Relaxed structures: Cs3CdCl5

One point defect at a time was put into Cs3CdCl5: Cl vacancy (6-fold site); Cs vacancy (8-fold site); Cs interstitial. The perfect cell has 36 atoms. Its lattice was held, and the atoms relaxed.

A neutral Cl vacancy (6-fold site) in Cs3CdCl5 (I4/mcm), 36-atom cell, spin-polarized, relaxed in r2SCAN:
35
Lattice="0 9.2022 0 9.2022 0 0 0 0 -15.3544" pbc="T T T"
Cs 3.106 1.485 -15.304
Cs 7.772 3.171 -15.267
Cs 1.457 6.058 -15.316
Cs 6.086 7.707 -15.304
Cl 5.939 1.338 -13.046
Cl 1.418 3.322 -12.964
Cl 7.923 6.019 -12.964
Cl 3.151 7.752 -12.922
Cs 9.143 0.203 -11.613
Cs 4.804 4.542 -11.613
Cd 4.576 9.177 -11.512
Cd 0.354 4.955 -11.273
Cl 3.217 1.36 -10.003
Cl 7.933 3.332 -10.034
Cl 5.961 7.818 -10.003
Cl 4.475 4.58 -7.875
Cl 9.181 9.076 -7.875
Cs 6.084 1.483 -7.769
Cs 3.085 7.687 -7.753
Cs 1.396 3.015 -7.678
Cs 7.616 5.997 -7.678
Cl 3.214 1.341 -5.363
Cl 1.331 5.932 -5.4
Cl 5.942 7.815 -5.363
Cl 7.775 3.174 -5.326
Cd 9.177 4.576 -3.85
Cd 4.6 9.201 -3.825
Cs 4.573 4.585 -3.733
Cs 9.186 9.174 -3.733
Cl 5.967 1.365 -2.296
Cl 1.372 3.215 -2.344
Cl 7.816 5.973 -2.344
Cl 3.214 7.815 -2.324
Cl 9.195 0.022 -0.036
Cl 4.623 4.594 -0.036

A neutral Cl vacancy (6-fold site) in Cs3CdCl5 (I4/mcm), 36-atom cell, spin-polarized, relaxed in PBEsol:
35
Lattice="0 9.0866 0 9.0866 0 0 0 0 -15.1345" pbc="T T T"
Cs 3.067 1.468 -15.079
Cs 1.44 5.984 -15.085
Cs 6.012 7.61 -15.079
Cs 7.672 3.129 -15.047
Cl 5.872 1.328 -12.873
Cl 1.404 3.268 -12.799
Cl 7.811 5.948 -12.799
Cl 3.106 7.649 -12.752
Cs 9.028 0.205 -11.43
Cs 4.748 4.485 -11.43
Cd 4.518 9.061 -11.348
Cd 0.343 4.886 -11.126
Cl 7.839 3.296 -9.857
Cl 3.177 1.349 -9.847
Cl 5.892 7.72 -9.847
Cl 4.41 4.526 -7.852
Cl 9.069 8.953 -7.852
Cs 6.012 1.469 -7.663
Cs 3.041 7.584 -7.653
Cs 1.386 2.968 -7.571
Cs 7.511 5.929 -7.571
Cl 3.166 1.329 -5.294
Cl 7.671 3.127 -5.256
Cl 1.318 5.862 -5.343
Cl 5.872 7.709 -5.294
Cd 9.064 4.521 -3.799
Cd 4.539 9.082 -3.769
Cs 4.521 4.527 -3.602
Cs 9.07 9.064 -3.602
Cl 1.359 3.178 -2.288
Cl 7.721 5.902 -2.288
Cl 3.169 7.713 -2.267
Cl 5.892 1.348 -2.242
Cl 9.08 0.023 -0.05
Cl 4.567 4.536 -0.05

A neutral Cs vacancy (8-fold site) in Cs3CdCl5 (I4/mcm), 36-atom cell, spin-polarized, relaxed in r2SCAN:
{"group": "Amm2", "cell": {"a": 15.354, "b": 13.014, "c": 13.014}, "sites": [["Cd", "4c", 0.2473, 0, 0.5008], ["Cd", "4c", 0.2479, 0, 0.0004], ["Cl", "4c", 0.1491, 0, 0.6521], ["Cl", "4c", 0.1507, 0, 0.3509], ["Cl", "4c", 0.3489, 0, 0.1492], ["Cl", "4c", 0.3502, 0, 0.8518], ["Cl", "4d", 0, 0.2379, 0.7522], ["Cl", "4e", 0.5, 0.2485, 0.2501], ["Cl", "8f", 0.159, 0.1566, 0.9925], ["Cl", "8f", 0.3501, 0.147, 0.5026], ["Cs", "2a", 0, 0, 0.8593], ["Cs", "2b", 0.5, 0, 0.3414], ["Cs", "2b", 0.5, 0, 0.6609], ["Cs", "4d", 0, 0.1584, 0.4969], ["Cs", "4e", 0.5, 0.1584, 0.9994], ["Cs", "8f", 0.247, 0.2458, 0.2478]]}

A neutral Cs vacancy (8-fold site) in Cs3CdCl5 (I4/mcm), 36-atom cell, spin-polarized, relaxed in PBEsol:
{"group": "Amm2", "cell": {"a": 15.135, "b": 12.85, "c": 12.85}, "sites": [["Cd", "4c", 0.2472, 0, 0.5008], ["Cd", "4c", 0.2488, 0, 0.9998], ["Cl", "4c", 0.1481, 0, 0.6525], ["Cl", "4c", 0.149, 0, 0.3509], ["Cl", "4c", 0.3498, 0, 0.1499], ["Cl", "4c", 0.3529, 0, 0.8519], ["Cl", "4d", 0, 0.2357, 0.7534], ["Cl", "4e", 0.5, 0.2484, 0.2501], ["Cl", "8f", 0.1592, 0.1572, 0.9914], ["Cl", "8f", 0.3509, 0.1473, 0.5027], ["Cs", "2a", 0, 0, 0.8593], ["Cs", "2b", 0.5, 0, 0.3417], ["Cs", "2b", 0.5, 0, 0.6603], ["Cs", "4d", 0, 0.1596, 0.4976], ["Cs", "4e", 0.5, 0.1598, 0.9995], ["Cs", "8f", 0.2443, 0.2451, 0.2473]]}

A neutral Cs interstitial in Cs3CdCl5 (I4/mcm), 36-atom cell, spin-polarized, relaxed in r2SCAN:
37
Lattice="0 9.2022 0 9.2022 0 0 0 0 -15.3544" pbc="T T T"
Cs 3.299 1.385 -15.261
Cl 0.214 9.164 -15.332
Cs 8.16 3.026 -15.174
Cs 1.756 6.036 -15.202
Cs 6.31 7.699 -15.188
Cl 4.893 4.532 -14.658
Cl 6.145 1.312 -13.017
Cl 8.074 5.959 -12.998
Cl 1.545 3.108 -12.886
Cl 3.26 7.903 -12.915
Cd 4.616 0.165 -11.476
Cd 0.086 4.486 -11.458
Cs 4.632 4.71 -11.415
Cs 0.026 9.118 -11.435
Cl 7.784 3.13 -10.059
Cl 3.152 1.417 -9.951
Cl 5.943 7.918 -9.998
Cl 1.279 5.967 -9.913
Cl 4.353 4.597 -8.161
Cs 7.532 6.042 -7.803
Cl 9.075 0.018 -7.718
Cs 5.977 1.474 -7.686
Cs 1.185 3.083 -7.664
Cs 2.95 7.853 -7.749
Cl 0.772 6.039 -5.529
Cl 6.969 3.629 -5.356
Cl 5.876 7.818 -5.429
Cl 3.178 1.342 -5.299
Cs 3.732 4.94 -5.11
Cd 4.658 0.043 -3.816
Cd 0.033 4.106 -3.816
Cs 0.052 8.968 -3.754
Cl 3.48 7.602 -2.374
Cs 5.601 4.38 -2.333
Cl 6.194 1.084 -2.177
Cl 2.274 3.581 -2.218
Cl 8.404 5.954 -2.06

A neutral Cs interstitial in Cs3CdCl5 (I4/mcm), 36-atom cell, spin-polarized, relaxed in PBEsol:
37
Lattice="0 9.0866 0 9.0866 0 0 0 0 -15.1345" pbc="T T T"
Cs 3.261 1.367 -15.026
Cs 1.741 5.946 -14.995
Cs 6.232 7.595 -14.972
Cs 8.054 2.98 -14.941
Cl 4.844 4.466 -14.437
Cl 6.088 1.268 -12.847
Cl 8.005 5.909 -12.848
Cl 1.519 3.056 -12.709
Cl 3.196 7.801 -12.746
Cd 4.561 0.147 -11.313
Cd 0.075 4.434 -11.295
Cs 0.023 8.999 -11.258
Cs 4.536 4.661 -11.236
Cl 7.656 3.109 -9.905
Cl 3.128 1.423 -9.809
Cl 5.855 7.789 -9.835
Cl 1.271 5.88 -9.748
Cl 4.299 4.537 -8.024
Cl 8.957 0.031 -7.717
Cs 7.441 5.968 -7.679
Cs 2.902 7.776 -7.65
Cs 5.907 1.457 -7.574
Cs 1.174 3.042 -7.566
Cl 0.785 6.055 -5.468
Cl 5.765 7.715 -5.401
Cl 6.903 3.571 -5.268
Cl 3.117 1.341 -5.214
Cs 3.672 4.883 -5.025
Cd 4.596 0.037 -3.767
Cd 0.052 4.106 -3.791
Cs 0.101 8.858 -3.591
Cs 5.524 4.283 -2.298
Cl 3.451 7.492 -2.313
Cl 2.22 3.5 -2.181
Cl 6.137 1.053 -2.143
Cl 8.274 5.873 -2
Cl 0.221 9.05 -0.017
